Relaxed point defects in ZnSnIn2N4 (I-42m)

Each is one defect in a periodic cell, named by the atoms that it adds and removes. Nearby atoms may have rearranged, and its site needn't be the most stable one. Unless it was free, the lattice is the bulk crystal's, which may come from another functional.

Zn in place of one In atom (In15N32Sn8Zn9, charge -1), loosely relaxed in r2SCAN:
64
Lattice="-9.7498 0 0 0 -9.7498 0 -4.8749 -4.8749 9.7858" pbc="T T T"
Zn -9.741 -9.719 0.03
Zn -4.88 -9.737 0.005
Sn -7.357 -7.319 0.028
Sn -2.391 -7.305 0.03
Zn -9.758 -4.905 0.028
Zn -4.869 -4.889 0.005
Sn -7.316 -2.436 0.005
Sn -2.434 -2.439 0.006
N -3.652 -8.531 1.148
N -6.1 -6.09 1.148
N -8.602 -8.476 1.202
N -1.148 -6.147 1.206
N -8.536 -3.656 1.156
N -3.649 -3.67 1.162
N -6.104 -1.203 1.161
N -1.216 -1.217 1.157
In -7.356 -9.709 2.434
Zn -9.747 -7.311 2.448
In -4.876 -7.311 2.434
In -2.396 -4.916 2.434
In -4.876 -2.436 2.442
In -2.399 -9.708 2.454
In -7.352 -4.915 2.454
In -9.75 -2.437 2.455
N -8.529 -10.963 3.742
N -3.642 -10.962 3.727
N -10.921 -8.461 3.684
N -6.098 -8.525 3.731
N -8.581 -6.16 3.688
N -3.654 -6.099 3.735
N -10.972 -3.661 3.74
N -6.109 -3.661 3.726
Sn -9.759 -9.704 4.858
Sn -4.875 -9.746 4.879
Zn -12.159 -7.32 4.86
Zn -7.34 -7.303 4.864
Sn -9.743 -4.919 4.859
Sn -4.877 -4.877 4.88
Zn -12.175 -2.433 4.88
Zn -7.325 -2.44 4.882
N -10.96 -10.955 6.035
N -6.098 -10.971 6.035
N -3.651 -8.525 6.039
N -6.103 -6.097 6.039
N -8.542 -3.668 6.036
N -3.654 -3.651 6.035
N -8.527 -8.524 6.054
N -10.976 -6.098 6.053
In -9.75 -12.187 7.337
In -4.875 -12.187 7.33
In -12.183 -9.75 7.335
In -7.314 -9.753 7.337
In -9.752 -7.312 7.343
In -4.876 -7.312 7.337
In -12.186 -4.87 7.337
In -7.317 -4.872 7.338
N -10.981 -13.396 8.64
N -6.087 -13.413 8.623
N -13.411 -10.962 8.619
N -8.517 -10.978 8.639
N -10.963 -8.537 8.641
N -6.086 -8.541 8.638
N -13.413 -6.085 8.634
N -8.537 -6.089 8.638

Sn in place of one N atom (In16N31Sn9Zn8, charge +1), loosely relaxed in r2SCAN:
64
Lattice="-9.7498 0 0 0 -9.7498 0 -4.8749 -4.8749 9.7858" pbc="T T T"
Zn -4.824 -9.741 0.002
Sn -7.241 -2.41 0.088
Sn -8.596 -9.052 0.824
N -1.241 -6.029 1.099
N -3.644 -8.501 1.158
N -6.032 -6.025 1.161
N -3.706 -3.745 1.182
N -8.517 -3.628 1.173
N -1.411 -1.362 1.206
N -5.911 -1.282 1.203
In -2.49 -9.744 2.481
In -9.943 -7.265 2.488
In -4.875 -7.303 2.455
In -7.312 -4.88 2.453
In -2.449 -4.879 2.458
In -4.787 -2.505 2.535
In -9.745 -2.421 2.46
In -7.066 -9.965 2.711
N -8.554 -6.146 3.694
N -10.997 -3.642 3.724
N -3.64 -10.96 3.816
N -11.041 -8.533 3.8
N -6.012 -8.515 3.825
N -3.645 -6.099 3.751
N -6.077 -3.691 3.767
N -8.519 -11.062 3.851
Sn -9.786 -4.884 4.844
Zn -12.164 -12.181 4.928
Sn -9.73 -9.734 4.88
Zn -7.299 -7.317 4.881
Zn -2.454 -7.27 4.923
Sn -4.844 -4.887 4.926
Zn -7.245 -2.485 4.93
Sn -4.792 -9.709 5.001
N -8.537 -3.681 5.939
N -10.964 -10.93 6.034
N -8.518 -8.503 6.03
N -6.06 -10.966 6.061
N -3.634 -8.403 6.128
N -10.984 -6.078 6.052
N -6.082 -6.103 6.061
N -3.636 -3.652 6.08
In -9.646 -12.133 7.213
In -7.428 -4.914 7.217
In -12.137 -9.665 7.307
In -7.273 -9.716 7.301
In -9.751 -7.3 7.312
In -4.839 -12.172 7.368
In -4.875 -7.238 7.422
In -12.117 -4.808 7.363
N -10.757 -13.371 8.523
N -6.275 -13.345 8.483
N -13.362 -10.863 8.562
N -8.542 -10.886 8.58
N -10.961 -8.471 8.639
N -6.065 -8.522 8.642
N -8.523 -6.116 8.625
N -13.4 -5.876 8.858
Zn -5.701 -5.106 9.538
Sn -11.967 -12.036 9.601
Sn -7.374 -12.118 9.758
Zn -14.573 -9.727 9.774
Zn -9.756 -9.719 9.757
Sn -7.429 -7.452 9.774

Sn in place of one N atom (In16N31Sn9Zn8, charge +3), loosely relaxed in r2SCAN:
64
Lattice="-9.7498 0 0 0 -9.7498 0 -4.8749 -4.8749 9.7858" pbc="T T T"
Zn -0.004 -4.743 0.009
Sn -6.836 -7.536 0.191
Sn -9.602 -7.675 0.352
N -1.284 -6.119 1.117
N -8.525 -3.655 1.139
N -1.279 -1.283 1.143
N -6.078 -1.23 1.124
N -3.74 -8.554 1.175
N -5.913 -6.006 1.208
N -3.677 -3.66 1.159
In -2.476 -9.784 2.411
In -7.208 -9.629 2.369
In -7.298 -4.887 2.409
In -9.707 -2.411 2.43
In -4.904 -2.441 2.444
In -2.475 -4.784 2.488
In -4.813 -7.28 2.572
In -10.069 -7.107 2.967
N -8.495 -10.866 3.633
N -3.663 -10.99 3.717
N -6.107 -3.667 3.718
N -10.934 -3.609 3.721
N -11.113 -8.623 3.84
N -6.065 -8.486 3.795
N -3.57 -6.08 3.804
N -8.505 -6.042 3.786
Zn -7.283 -12.134 4.792
Sn -9.744 -9.782 4.894
Sn -4.842 -9.75 4.876
Zn -7.299 -7.314 4.919
Sn -4.878 -4.865 4.877
Sn -9.727 -4.767 4.936
Zn -2.439 -2.421 4.853
Zn -12.245 -7.33 5.03
N -11.001 -10.986 6.031
N -6.11 -10.944 5.994
N -8.547 -8.52 6.012
N -10.94 -6.073 6.014
N -6.081 -6.082 6.048
N -3.625 -3.658 6.006
N -8.446 -3.578 6.008
N -3.637 -8.603 6.123
In -9.724 -12.157 7.247
In -4.869 -12.168 7.154
In -7.309 -9.731 7.28
In -4.882 -7.35 7.287
In -9.764 -7.324 7.305
In -7.337 -4.883 7.285
In -12.159 -4.849 7.305
In -12.176 -9.83 7.404
N -10.771 -13.498 8.521
N -6.139 -13.286 8.645
N -8.618 -10.866 8.556
N -6.083 -8.558 8.605
N -10.992 -8.532 8.612
N -13.394 -6.091 8.581
N -8.494 -6.126 8.583
N -13.381 -11.234 8.823
Zn -5.129 -5.322 9.534
Sn -7.613 -12.123 9.769
Zn -9.761 -9.66 9.767
Sn -7.355 -7.389 9.75
Sn -12.177 -7.31 9.776
Zn -9.694 -4.991 9.751

Sn in place of one N atom (In16N31Sn9Zn8, charge +5), loosely relaxed in r2SCAN:
64
Lattice="-9.7498 0 0 0 -9.7498 0 -4.8749 -4.8749 9.7858" pbc="T T T"
Sn -9.443 -7.652 0.316
N -1.151 -6.239 1.11
N -8.539 -3.646 1.146
N -6.109 -1.205 1.133
N -3.732 -8.556 1.167
N -5.979 -5.991 1.233
N -3.647 -3.682 1.166
N -1.278 -1.264 1.162
In -2.486 -9.778 2.425
In -4.874 -2.461 2.444
In -9.758 -2.444 2.441
In -4.852 -7.318 2.518
In -7.341 -4.845 2.454
In -2.45 -4.834 2.488
In -7.188 -9.892 2.594
In -10.01 -7.134 3.006
N -8.565 -10.98 3.735
N -3.672 -10.988 3.723
N -3.608 -6.109 3.746
N -6.099 -3.658 3.721
N -10.951 -3.648 3.737
N -11.098 -8.63 3.833
N -6.124 -8.496 3.75
N -8.493 -6.029 3.818
Sn -9.764 -9.787 4.928
Sn -4.861 -9.745 4.864
Zn -7.313 -7.311 4.934
Sn -4.88 -4.889 4.857
Zn -7.277 -2.446 4.851
Zn -2.449 -2.437 4.851
Zn -2.5 -7.294 4.976
Sn -9.735 -4.783 4.965
N -6.135 -10.926 5.992
N -8.557 -8.521 6.027
N -3.677 -8.541 6.049
N -10.959 -6.081 6.029
N -6.083 -6.09 6.042
N -3.636 -3.674 5.99
N -11.015 -11.004 6.051
N -8.429 -3.63 6.053
In -4.881 -12.17 7.101
In -9.678 -12.169 7.218
In -12.177 -9.706 7.281
In -7.326 -9.728 7.304
In -9.759 -7.306 7.321
In -4.901 -7.348 7.292
In -12.197 -4.868 7.296
In -7.304 -4.918 7.321
N -10.847 -13.472 8.549
N -8.609 -10.91 8.596
N -10.986 -8.544 8.623
N -6.107 -8.544 8.616
N -13.391 -6.113 8.578
N -8.521 -6.093 8.621
N -6.028 -13.295 8.715
N -13.414 -11.096 8.703
Sn -11.654 -11.961 9.575
Zn -5.094 -5.349 9.563
Sn -7.543 -12.165 9.78
Zn -9.714 -9.635 9.77
Zn -4.878 -9.582 9.774
Sn -7.359 -7.36 9.764
Sn -12.189 -7.32 9.776
Zn -9.727 -4.938 9.78

Sn in place of one N atom (In16N31Sn9Zn8, charge -1), loosely relaxed in r2SCAN:
64
Lattice="-9.7498 0 0 0 -9.7498 0 -4.8749 -4.8749 9.7858" pbc="T T T"
Sn -2.417 -7.297 0.011
Zn -9.736 -4.865 0.002
Sn -7.291 -2.434 0
Sn -8.79 -8.73 1.094
N -1.347 -1.351 1.126
N -6.003 -1.267 1.15
N -3.646 -8.52 1.159
N -5.979 -5.984 1.176
N -1.284 -5.982 1.161
N -3.701 -3.687 1.156
N -8.518 -3.648 1.158
In -2.407 -9.741 2.423
In -9.745 -2.417 2.423
In -4.866 -7.308 2.462
In -7.308 -4.874 2.458
In -2.49 -4.824 2.472
In -4.834 -2.474 2.466
In -7.12 -9.915 2.657
In -9.928 -7.097 2.691
N -3.612 -10.989 3.727
N -10.994 -3.611 3.731
N -8.524 -11.071 3.834
N -6.006 -8.527 3.828
N -3.661 -6.074 3.767
N -8.525 -5.983 3.849
N -6.076 -3.657 3.757
N -11.088 -8.522 3.856
Zn -12.177 -12.174 4.922
Sn -4.786 -9.785 4.923
Sn -9.749 -9.746 4.862
Zn -7.314 -7.307 4.872
Sn -4.868 -4.862 4.933
Sn -9.786 -4.771 4.936
Zn -7.258 -2.478 4.935
Zn -2.485 -7.257 4.952
N -10.954 -10.955 6.043
N -8.525 -8.526 6.018
N -3.631 -8.523 6.039
N -6.107 -6.098 6.041
N -8.516 -3.614 6.043
N -6.048 -10.989 6.051
N -10.988 -6.04 6.055
N -3.641 -3.639 6.08
In -9.682 -12.129 7.305
In -7.301 -9.767 7.29
In -12.138 -9.688 7.302
In -4.918 -7.396 7.266
In -9.764 -7.301 7.287
In -7.383 -4.898 7.282
In -4.841 -12.181 7.399
In -12.185 -4.842 7.404
N -6.187 -13.416 8.541
N -13.403 -6.231 8.507
N -10.84 -13.373 8.566
N -13.368 -10.855 8.573
N -8.499 -10.937 8.628
N -6.109 -8.563 8.611
N -10.926 -8.513 8.623
N -8.556 -6.111 8.604
Zn -5.195 -5.263 9.439
Sn -12.007 -12.025 9.692
Sn -7.406 -7.406 9.74
Zn -9.729 -14.614 9.779
Zn -9.711 -9.719 9.756

Sn in place of one N atom (In16N31Sn9Zn8, charge +2, atomic moments summing to 0.7 μB), loosely relaxed in r2SCAN:
64
Lattice="-9.7498 0 0 0 -9.7498 0 -4.8749 -4.8749 9.7858" pbc="T T T"
Sn -7.244 -2.435 0.079
Sn -8.544 -9.154 0.742
N -1.199 -6.069 1.115
N -3.644 -8.502 1.153
N -6.05 -6.032 1.155
N -3.712 -3.742 1.189
N -8.52 -3.634 1.172
N -1.412 -1.359 1.21
N -5.97 -1.233 1.203
In -4.883 -7.306 2.443
In -2.497 -9.739 2.481
In -9.893 -7.249 2.535
In -7.303 -4.869 2.457
In -2.441 -4.889 2.457
In -4.796 -2.485 2.526
In -9.752 -2.431 2.456
In -7.087 -10 2.795
N -8.525 -6.129 3.717
N -3.648 -6.107 3.738
N -10.996 -3.645 3.723
N -3.643 -10.953 3.811
N -11.013 -8.54 3.775
N -6.026 -8.508 3.818
N -6.077 -3.675 3.764
N -8.545 -11.082 3.869
Zn -12.166 -12.181 4.92
Sn -9.737 -9.739 4.899
Zn -7.292 -7.309 4.905
Zn -2.449 -7.268 4.907
Sn -9.777 -4.87 4.852
Sn -4.841 -4.885 4.912
Zn -7.247 -2.494 4.946
Sn -4.792 -9.702 4.996
N -10.974 -10.932 6.041
N -8.517 -8.505 6.033
N -10.974 -6.082 6.04
N -8.54 -3.673 5.968
N -6.064 -10.958 6.051
N -3.631 -8.395 6.114
N -6.074 -6.091 6.065
N -3.635 -3.65 6.066
In -9.658 -12.128 7.235
In -7.418 -4.909 7.225
In -4.837 -12.166 7.343
In -12.138 -9.653 7.299
In -7.272 -9.716 7.304
In -9.745 -7.295 7.311
In -12.111 -4.807 7.334
In -4.874 -7.24 7.413
N -10.791 -13.364 8.537
N -6.234 -13.344 8.512
N -13.385 -10.842 8.543
N -8.531 -10.889 8.591
N -10.95 -8.476 8.639
N -6.066 -8.518 8.645
N -8.527 -6.104 8.633
N -13.375 -5.883 8.844
Zn -5.744 -5.136 9.527
Sn -12.003 -11.998 9.579
Zn -9.702 -14.6 9.782
Sn -7.367 -12.119 9.768
Zn -14.581 -9.723 9.774
Zn -9.753 -9.728 9.759
Sn -7.437 -7.454 9.772

Sn in place of one N atom (In16N31Sn9Zn8, charge +4, atomic moments summing to 0.7 μB), loosely relaxed in r2SCAN:
64
Lattice="-9.7498 0 0 0 -9.7498 0 -4.8749 -4.8749 9.7858" pbc="T T T"
Sn -6.818 -7.342 0.011
Zn -0.002 -4.725 0.001
Sn -9.526 -7.675 0.349
N -1.217 -6.178 1.115
N -8.531 -3.649 1.141
N -6.097 -1.21 1.123
N -3.738 -8.556 1.168
N -5.937 -5.989 1.222
N -3.663 -3.669 1.163
N -1.279 -1.276 1.153
In -2.482 -9.781 2.416
In -7.32 -4.865 2.431
In -9.73 -2.426 2.435
In -4.894 -2.445 2.441
In -7.207 -9.741 2.467
In -4.828 -7.298 2.546
In -2.464 -4.806 2.49
In -10.048 -7.116 2.996
N -3.67 -10.988 3.718
N -8.526 -10.914 3.677
N -6.103 -3.661 3.717
N -10.942 -3.624 3.729
N -11.109 -8.628 3.837
N -6.095 -8.486 3.773
N -3.586 -6.096 3.78
N -8.501 -6.032 3.801
Zn -7.278 -2.408 4.813
Sn -9.754 -9.783 4.91
Sn -4.855 -9.749 4.87
Zn -7.308 -7.308 4.926
Sn -4.88 -4.875 4.865
Zn -2.445 -2.426 4.851
Zn -2.503 -7.32 5.013
Sn -9.731 -4.77 4.951
N -11.007 -10.994 6.038
N -6.12 -10.939 5.997
N -8.551 -8.52 6.019
N -10.948 -6.078 6.017
N -6.082 -6.084 6.044
N -3.632 -3.664 5.995
N -8.437 -3.596 6.028
N -3.658 -8.58 6.094
In -4.871 -12.171 7.135
In -9.702 -12.156 7.233
In -7.317 -9.731 7.292
In -4.895 -7.351 7.288
In -9.761 -7.315 7.312
In -12.182 -4.863 7.294
In -7.322 -4.896 7.3
In -12.176 -9.779 7.355
N -10.797 -13.497 8.516
N -8.612 -10.887 8.577
N -6.093 -8.555 8.612
N -10.987 -8.535 8.618
N -13.395 -6.103 8.576
N -8.504 -6.111 8.599
N -6.082 -13.295 8.683
N -13.383 -11.182 8.775
Zn -5.111 -5.339 9.551
Sn -7.576 -12.145 9.773
Zn -9.735 -9.646 9.765
Sn -7.356 -7.376 9.756
Sn -12.184 -7.313 9.773
Zn -9.708 -4.967 9.76

Sn in place of one Zn atom (In16N32Sn9Zn7, charge +2), loosely relaxed in r2SCAN:
64
Lattice="-9.7498 0 0 0 -9.7498 0 -4.8749 -4.8749 9.7858" pbc="T T T"
Sn -2.477 -7.274 0.023
Sn -7.276 -2.475 0.023
N -3.661 -8.539 1.149
N -1.213 -6.09 1.15
N -8.541 -3.659 1.15
N -8.533 -8.531 1.159
N -6.091 -6.089 1.159
N -3.662 -3.66 1.159
N -6.092 -1.21 1.15
N -1.221 -1.219 1.159
In -7.277 -9.773 2.487
In -2.477 -9.728 2.488
In -9.773 -7.275 2.488
In -4.876 -7.309 2.453
In -7.309 -4.876 2.453
In -2.443 -4.876 2.454
In -9.729 -2.475 2.487
In -4.876 -2.441 2.453
N -8.532 -10.97 3.739
N -3.654 -10.982 3.744
N -10.971 -8.531 3.737
N -6.097 -8.52 3.742
N -8.519 -6.098 3.744
N -3.651 -6.102 3.74
N -10.981 -3.655 3.742
N -6.102 -3.65 3.738
Sn -9.752 -9.75 4.898
Sn -4.876 -9.751 4.89
Zn -7.314 -7.316 4.896
Zn -2.44 -7.312 4.887
Sn -9.751 -4.877 4.89
Sn -4.877 -4.876 4.881
Zn -12.186 -2.437 4.894
Zn -7.312 -2.44 4.886
N -10.978 -10.973 6.043
N -6.109 -10.968 6.039
N -8.529 -8.525 6.043
N -3.648 -8.53 6.039
N -10.972 -6.104 6.04
N -6.096 -6.091 6.045
N -3.661 -3.656 6.044
N -8.534 -3.643 6.038
In -9.754 -12.184 7.328
In -4.857 -12.15 7.293
In -12.186 -9.75 7.329
In -7.317 -9.747 7.328
In -9.75 -7.316 7.328
In -4.898 -7.349 7.294
In -12.152 -4.853 7.294
In -7.352 -4.895 7.293
N -10.967 -13.416 8.634
N -6.098 -13.404 8.625
N -13.419 -10.965 8.631
N -8.539 -10.962 8.621
N -10.963 -8.538 8.625
N -6.084 -8.534 8.634
N -13.406 -6.096 8.625
N -8.536 -6.083 8.631
Sn -12.152 -12.15 9.758
Zn -9.75 -9.751 9.785
Zn -4.876 -9.751 9.784
Sn -7.351 -7.349 9.757
Zn -9.751 -4.876 9.783
Sn -4.876 -4.876 9.783

Sn in place of one In atom (In15N32Sn9Zn8, charge +1), relaxed in r2SCAN:
64
Lattice="-9.7498 0 0 0 -9.7498 0 -4.8749 -4.8749 9.7858" pbc="T T T"
N -8.562 -8.487 1.198
N -3.662 -8.532 1.152
N -6.09 -6.089 1.152
N -1.19 -6.135 1.198
N -8.538 -3.658 1.155
N -3.655 -3.662 1.152
N -6.098 -1.209 1.151
N -1.215 -1.214 1.155
In -2.45 -9.76 2.431
Sn -9.751 -7.312 2.446
In -4.875 -7.311 2.442
In -7.301 -4.864 2.432
In -9.75 -2.436 2.445
In -4.876 -2.436 2.444
In -7.302 -9.761 2.457
In -2.449 -4.863 2.456
N -8.526 -10.974 3.738
N -3.647 -10.966 3.738
N -10.928 -8.501 3.693
N -6.097 -8.525 3.733
N -8.571 -6.125 3.693
N -3.653 -6.099 3.735
N -10.972 -3.651 3.734
N -6.103 -3.658 3.737
Sn -9.73 -9.756 4.9
Sn -4.874 -9.747 4.89
Zn -7.301 -7.331 4.896
Zn -2.447 -7.295 4.896
Sn -9.77 -4.869 4.898
Sn -4.877 -4.878 4.89
Zn -7.309 -2.439 4.891
Zn -2.438 -2.436 4.89
N -10.972 -10.961 6.039
N -6.097 -10.968 6.04
N -8.529 -8.52 6.047
N -3.646 -8.521 6.036
N -10.974 -6.101 6.047
N -6.107 -6.101 6.037
N -8.531 -3.662 6.038
N -3.654 -3.654 6.039
In -9.751 -12.187 7.338
In -4.875 -12.188 7.326
In -12.187 -9.743 7.338
In -7.307 -9.749 7.336
In -9.751 -7.312 7.347
In -4.876 -7.312 7.338
In -12.194 -4.874 7.337
In -7.313 -4.879 7.338
N -10.974 -13.409 8.638
N -6.084 -13.41 8.629
N -13.417 -10.964 8.626
N -8.526 -10.964 8.635
N -10.967 -8.535 8.637
N -6.085 -8.544 8.64
N -13.417 -6.079 8.639
N -8.534 -6.088 8.634
Sn -12.181 -12.167 9.772
Sn -7.319 -12.206 9.773
Zn -14.607 -9.742 9.778
Zn -9.748 -9.747 9.782
Sn -12.192 -7.311 9.783
Sn -7.31 -7.312 9.782
Zn -9.75 -4.876 9.783
Zn -4.892 -4.883 9.78

In in place of one N atom (In17N31Sn8Zn8, charge +2), loosely relaxed in r2SCAN:
64
Lattice="-9.7498 0 0 0 -9.7498 0 -4.8749 -4.8749 9.7858" pbc="T T T"
Zn -4.855 -9.709 0.009
Sn -7.267 -2.495 0.054
In -8.222 -9.342 0.664
N -1.171 -6.11 1.13
N -3.655 -8.507 1.151
N -6.041 -5.982 1.161
N -8.543 -3.655 1.174
N -3.691 -3.697 1.191
N -1.34 -1.301 1.18
N -6.102 -1.167 1.195
In -4.897 -7.306 2.429
In -2.43 -4.9 2.443
In -2.471 -9.726 2.455
In -9.756 -7.276 2.491
In -7.295 -4.833 2.481
In -9.758 -2.43 2.455
In -4.832 -2.441 2.493
In -7.173 -9.999 2.953
N -10.955 -8.531 3.721
N -8.494 -6.105 3.735
N -3.661 -6.097 3.717
N -10.991 -3.657 3.716
N -3.63 -10.949 3.771
N -6.02 -8.5 3.833
N -6.084 -3.631 3.774
N -8.599 -11.14 3.943
Sn -9.772 -9.75 4.925
Zn -7.293 -7.299 4.923
Zn -2.427 -7.253 4.853
Sn -9.767 -4.866 4.859
Sn -4.85 -4.875 4.893
Zn -12.17 -2.439 4.891
Sn -4.771 -9.715 4.978
Zn -7.276 -2.519 5.009
N -6.069 -10.948 6.04
N -8.528 -8.512 6.035
N -10.971 -6.082 6.029
N -8.576 -3.683 6.049
N -3.646 -3.639 6.044
N -11.001 -10.957 6.061
N -3.601 -8.398 6.057
N -6.082 -6.074 6.064
In -9.733 -12.156 7.315
In -4.844 -12.162 7.33
In -7.293 -9.731 7.309
In -12.14 -9.638 7.282
In -9.744 -7.286 7.312
In -4.878 -7.288 7.349
In -7.395 -4.902 7.276
In -12.14 -4.819 7.294
N -13.456 -10.766 8.504
N -10.961 -13.35 8.644
N -6.156 -13.373 8.56
N -8.522 -10.929 8.607
N -10.926 -8.5 8.637
N -6.103 -8.498 8.63
N -8.564 -6.08 8.648
N -13.379 -5.981 8.745
Zn -5.525 -5.187 9.468
Sn -12.149 -11.863 9.651
Sn -7.337 -12.154 9.776
Zn -9.708 -9.723 9.765
Zn -4.896 -9.697 9.775
Sn -7.424 -7.392 9.775

In in place of one N atom (In17N31Sn8Zn8, charge +4), loosely relaxed in r2SCAN:
64
Lattice="-9.7498 0 0 0 -9.7498 0 -4.8749 -4.8749 9.7858" pbc="T T T"
Sn -2.61 -7.295 0.001
In -9.394 -7.764 0.379
N -1.166 -6.208 1.139
N -8.538 -3.655 1.145
N -6.121 -1.196 1.126
N -3.717 -8.553 1.164
N -5.972 -5.99 1.225
N -3.662 -3.672 1.169
N -1.279 -1.273 1.162
In -2.479 -9.775 2.428
In -9.751 -2.449 2.44
In -4.892 -2.443 2.44
In -7.251 -9.812 2.515
In -4.844 -7.314 2.51
In -7.334 -4.851 2.453
In -2.449 -4.842 2.47
In -9.998 -7.126 2.966
N -8.552 -10.964 3.717
N -3.673 -10.986 3.72
N -6.129 -8.497 3.736
N -6.1 -3.653 3.722
N -10.96 -3.643 3.736
N -11.089 -8.614 3.833
N -3.616 -6.098 3.752
N -8.497 -6.022 3.827
Zn -7.279 -2.433 4.849
Sn -9.757 -9.783 4.92
Sn -4.879 -9.752 4.855
Zn -7.31 -7.309 4.93
Sn -4.88 -4.876 4.866
Zn -2.452 -2.433 4.858
Zn -2.5 -7.292 4.97
Sn -9.744 -4.778 4.964
N -11.001 -10.998 6.045
N -6.125 -10.939 6.006
N -8.549 -8.523 6.029
N -3.68 -8.546 6.034
N -10.964 -6.076 6.033
N -6.085 -6.088 6.043
N -3.642 -3.662 6.006
N -8.443 -3.62 6.051
In -9.679 -12.159 7.241
In -4.875 -12.166 7.167
In -12.188 -9.722 7.286
In -7.319 -9.733 7.31
In -4.903 -7.361 7.286
In -9.759 -7.306 7.318
In -12.198 -4.861 7.307
In -7.306 -4.902 7.323
N -10.848 -13.457 8.554
N -8.582 -10.918 8.61
N -6.095 -8.555 8.628
N -10.981 -8.543 8.616
N -13.396 -6.126 8.571
N -8.521 -6.097 8.618
N -6.044 -13.34 8.698
N -13.391 -11.056 8.677
Zn -5.115 -5.357 9.541
Sn -11.717 -11.983 9.61
Zn -14.615 -9.653 9.78
Zn -9.711 -9.649 9.767
Sn -7.36 -7.369 9.763
Sn -12.189 -7.328 9.772
Zn -9.725 -4.927 9.776

In in place of one N atom (In17N31Sn8Zn8, charge +3, atomic moments summing to 0.7 μB), loosely relaxed in r2SCAN:
64
Lattice="-9.7498 0 0 0 -9.7498 0 -4.8749 -4.8749 9.7858" pbc="T T T"
Zn -4.813 -9.722 0.017
Sn -7.292 -2.57 0.023
In -7.849 -9.394 0.456
N -1.197 -6.106 1.13
N -3.664 -8.514 1.156
N -6.007 -5.941 1.219
N -8.56 -3.687 1.176
N -3.682 -3.658 1.188
N -1.297 -1.269 1.177
N -6.173 -1.171 1.172
In -9.732 -7.27 2.446
In -2.44 -4.892 2.445
In -2.455 -9.725 2.456
In -4.88 -7.311 2.455
In -7.311 -4.816 2.527
In -9.777 -2.448 2.451
In -4.841 -2.435 2.496
In -7.16 -10 3.004
N -10.932 -8.517 3.697
N -8.5 -6.114 3.742
N -3.664 -6.087 3.727
N -10.993 -3.664 3.725
N -3.637 -10.94 3.76
N -6.022 -8.491 3.847
N -6.101 -3.6 3.788
N -8.625 -11.116 3.906
Zn -2.417 -7.257 4.832
Sn -9.792 -9.747 4.929
Zn -7.31 -7.296 4.938
Sn -9.768 -4.877 4.861
Sn -4.871 -4.869 4.887
Zn -2.432 -2.443 4.874
Sn -4.779 -9.724 4.984
Zn -7.31 -2.509 5.027
N -6.082 -10.949 6.05
N -8.537 -8.527 6.039
N -3.608 -8.397 6.044
N -10.962 -6.101 6.024
N -3.66 -3.631 6.029
N -11.015 -10.977 6.06
N -6.098 -6.066 6.06
N -8.602 -3.683 6.077
In -12.168 -4.849 7.225
In -9.775 -12.176 7.337
In -4.86 -12.178 7.323
In -7.317 -9.744 7.323
In -12.161 -9.645 7.252
In -9.743 -7.296 7.318
In -4.905 -7.296 7.331
In -7.378 -4.89 7.299
N -13.489 -10.773 8.517
N -6.137 -13.382 8.58
N -8.549 -10.962 8.617
N -10.924 -8.548 8.625
N -6.123 -8.495 8.625
N -8.572 -6.076 8.644
N -11.096 -13.362 8.731
N -13.359 -6.034 8.699
Zn -5.38 -5.128 9.529
Sn -12.13 -11.707 9.69
Sn -7.335 -12.169 9.779
Zn -9.669 -9.705 9.772
Zn -4.944 -9.693 9.782
Sn -7.396 -7.349 9.781

In in place of one N atom (In17N31Sn8Zn8, charge +1, atomic moments summing to 0.7 μB), loosely relaxed in r2SCAN:
64
Lattice="-9.7498 0 0 0 -9.7498 0 -4.8749 -4.8749 9.7858" pbc="T T T"
Sn -7.27 -2.413 0.075
In -8.556 -9.107 0.769
N -1.191 -6.076 1.124
N -3.648 -8.505 1.155
N -6.024 -6.003 1.153
N -3.703 -3.729 1.196
N -8.526 -3.635 1.173
N -1.39 -1.35 1.194
N -5.995 -1.225 1.21
In -4.884 -7.303 2.441
In -2.481 -9.738 2.471
In -9.844 -7.31 2.501
In -7.307 -4.871 2.452
In -2.43 -4.894 2.452
In -4.818 -2.469 2.513
In -9.748 -2.428 2.46
In -7.124 -9.96 2.789
N -8.531 -6.127 3.717
N -3.65 -6.098 3.737
N -10.994 -3.643 3.725
N -3.636 -10.958 3.797
N -11.027 -8.534 3.791
N -6.014 -8.501 3.831
N -6.079 -3.674 3.762
N -8.55 -11.09 3.889
Zn -12.167 -12.181 4.92
Sn -9.747 -9.737 4.899
Zn -7.296 -7.303 4.905
Zn -2.454 -7.262 4.902
Sn -9.779 -4.876 4.851
Sn -4.846 -4.882 4.911
Zn -7.251 -2.503 4.947
Sn -4.791 -9.717 4.988
N -10.974 -10.936 6.047
N -8.524 -8.504 6.036
N -10.987 -6.072 6.047
N -8.537 -3.679 5.971
N -6.061 -10.968 6.055
N -3.627 -8.407 6.099
N -6.077 -6.09 6.064
N -3.639 -3.649 6.065
In -9.658 -12.129 7.241
In -7.413 -4.909 7.244
In -7.276 -9.722 7.299
In -12.134 -9.649 7.305
In -9.756 -7.29 7.313
In -4.827 -12.165 7.355
In -4.877 -7.267 7.39
In -12.131 -4.806 7.353
N -10.797 -13.36 8.538
N -6.203 -13.366 8.533
N -13.386 -10.827 8.543
N -8.519 -10.9 8.598
N -10.956 -8.464 8.648
N -6.078 -8.522 8.641
N -8.541 -6.104 8.636
N -13.421 -5.918 8.805
Zn -5.647 -5.196 9.476
Sn -12.004 -11.984 9.599
Zn -9.72 -14.594 9.781
Sn -7.349 -12.134 9.777
Zn -14.585 -9.725 9.774
Zn -9.738 -9.713 9.762
Sn -7.436 -7.442 9.77
